Relaxed structures: Fm-3m RbF(100) on P-43m Cu3VSe4(100)

4 cells of RbF(100) on 2 of Cu3VSe4(100), with [01-1] along [011]; the film is strained by −0.8% and −0.8% in the plane and +0.6% along its normal. The learned potential PET-MAD placed the film on the substrate, for up to three pairs of terminations. DFT then relaxed up to 6 Å on each side of the interface, with the rest of the substrate held and the rest of the film rigid, and the same atoms of each slab alone.

The interface (24 Cu, 28 F, 28 Rb, 32 Se and 8 V atoms), relaxed in r2SCAN+rVV10:
120
Lattice="5.5464 5.5464 0 -5.5464 5.5464 0 0 0 53.76" pbc="T T F"
Cu 2.764 2.769 6.585
Se 1.376 1.379 7.733
Se -1.466 4.08 7.678
Se 1.457 7.002 7.675
Se -1.387 9.703 7.733
V 2.77 8.315 9.041
Cu -0.022 2.81 9.069
V 2.768 2.768 9.128
Cu -2.738 5.523 9.066
Cu 2.727 5.563 9.068
Cu 0.015 8.27 9.067
Se 1.412 4.126 10.444
Se -1.422 6.956 10.443
Se 4.125 6.958 10.422
Se 1.412 9.669 10.421
Cu -2.773 2.773 11.85
Cu 2.773 2.773 11.85
Se 1.415 1.415 13.265
Se -1.415 4.131 13.265
Se 4.131 4.131 13.265
Se 1.415 6.962 13.265
V -2.773 2.773 14.623
Cu 0 2.773 14.623
V 2.773 2.773 14.623
Cu -2.773 5.546 14.623
Cu 2.773 5.546 14.623
Cu 0 8.32 14.623
Se -1.415 1.415 15.981
Se -4.131 4.131 15.981
Se 1.415 4.131 15.981
Se -1.415 6.962 15.981
Cu -2.773 2.773 17.396
Cu 2.773 2.773 17.396
Se 1.415 1.415 18.812
Se -1.415 4.131 18.812
Se 4.131 4.131 18.812
Se 1.415 6.962 18.812
V -2.773 2.773 20.169
Cu 0 2.773 20.169
V 2.773 2.773 20.169
Cu -2.773 5.546 20.169
Cu 2.773 5.546 20.169
Cu 0 8.32 20.169
Se -1.415 1.415 21.527
Se -4.131 4.131 21.527
Se 1.415 4.131 21.527
Se -1.415 6.962 21.527
Cu -2.768 2.778 22.93
Cu 2.778 2.779 22.947
Se -1.412 4.14 24.34
Se 1.419 6.972 24.343
Se 1.418 1.425 24.364
Se 4.134 4.141 24.361
V -2.771 2.785 25.684
Cu 0.023 2.825 25.708
V 2.777 2.784 25.738
Cu 2.737 5.537 25.708
Cu -2.726 5.577 25.705
Cu -0.017 8.291 25.705
Se -1.396 1.411 27.041
Se -4.146 4.162 27.036
Se 1.459 4.102 27.102
Se -1.45 7.012 27.101
Cu -2.775 2.785 28.275
F -2.781 2.79 30.159
Rb 0.096 2.793 30.254
Rb 2.761 5.455 30.252
Rb -2.782 5.672 30.252
Rb -0.115 8.34 30.254
F -0.011 0.02 30.407
F -0.01 5.565 30.427
F 2.764 2.79 30.515
Rb -0.018 0.025 33.113
Rb -2.79 2.798 33.092
F -0.038 2.796 33.082
F -2.792 5.552 33.082
Rb -0.018 5.569 33.121
F 2.756 5.591 33.082
F 0.001 8.345 33.083
Rb 2.753 2.799 33.18
F -0.009 0.043 35.917
F -2.782 2.816 35.917
Rb -0.009 2.816 35.917
F 2.764 2.816 35.917
Rb -2.782 5.59 35.917
F -0.009 5.59 35.917
Rb 2.764 5.59 35.917
Rb -0.009 8.363 35.917
Rb -0.009 0.043 38.726
Rb -2.782 2.816 38.726
F -0.009 2.816 38.726
Rb 2.764 2.816 38.726
F -2.782 5.59 38.726
Rb -0.009 5.59 38.726
F 2.764 5.59 38.726
F -0.009 8.363 38.726
F -0.009 0.043 41.536
F -2.782 2.816 41.536
Rb -0.009 2.816 41.536
F 2.764 2.816 41.536
Rb -2.782 5.59 41.536
F -0.009 5.59 41.536
Rb 2.764 5.59 41.536
Rb -0.009 8.363 41.536
Rb -0.001 0.051 44.341
Rb -2.774 2.824 44.341
Rb 2.772 2.824 44.341
Rb -0.001 5.597 44.341
F -0.007 2.822 44.374
F -2.781 5.595 44.374
F 2.766 5.595 44.374
F -0.007 8.368 44.374
F -0.011 0.043 47.104
F -2.785 2.816 47.104
F 2.762 2.816 47.104
F -0.012 5.589 47.104
Rb -0.011 2.817 47.161
Rb -2.784 5.59 47.161
Rb 2.763 5.59 47.161
Rb -0.011 8.364 47.161

The strained slab of Fm-3m RbF(100) alone (28 F and 28 Rb atoms), relaxed in r2SCAN+rVV10:
56
Lattice="5.5464 5.5464 0 -5.5464 5.5464 0 0 0 30.24" pbc="T T F"
F -0.009 0.052 6.741
F -2.783 2.825 6.741
Rb -0.009 2.826 6.685
F 2.764 2.825 6.741
Rb -2.782 5.599 6.685
F -0.009 5.598 6.741
Rb 2.765 5.599 6.685
Rb -0.009 8.372 6.685
Rb -0.008 0.052 9.508
Rb -2.781 2.826 9.508
F -0.01 2.826 9.478
Rb 2.765 2.825 9.508
F -2.783 5.599 9.478
Rb -0.008 5.599 9.508
F 2.764 5.599 9.478
F -0.01 8.372 9.478
F -0.007 0.052 12.311
F -2.78 2.825 12.311
Rb -0.007 2.825 12.311
F 2.766 2.825 12.311
Rb -2.78 5.598 12.311
F -0.007 5.598 12.311
Rb 2.766 5.598 12.311
Rb -0.007 8.371 12.311
Rb -0.007 0.052 15.121
Rb -2.78 2.825 15.121
F -0.007 2.825 15.121
Rb 2.766 2.825 15.121
F -2.78 5.598 15.121
Rb -0.007 5.598 15.121
F 2.766 5.598 15.121
F -0.007 8.371 15.121
F -0.007 0.052 17.931
F -2.78 2.825 17.931
Rb -0.007 2.825 17.931
F 2.766 2.825 17.931
Rb -2.78 5.598 17.931
F -0.007 5.598 17.931
Rb 2.766 5.598 17.931
Rb -0.007 8.371 17.931
Rb 0.001 0.059 20.735
Rb -2.772 2.832 20.735
Rb 2.774 2.832 20.735
Rb 0.001 5.606 20.735
F -0.005 2.83 20.768
F -2.779 5.603 20.768
F 2.768 5.603 20.768
F -0.005 8.377 20.768
F -0.009 0.051 23.499
F -2.783 2.824 23.499
F 2.764 2.824 23.499
F -0.009 5.598 23.499
Rb -0.008 2.825 23.555
Rb -2.782 5.599 23.555
Rb 2.765 5.599 23.555
Rb -0.008 8.372 23.555
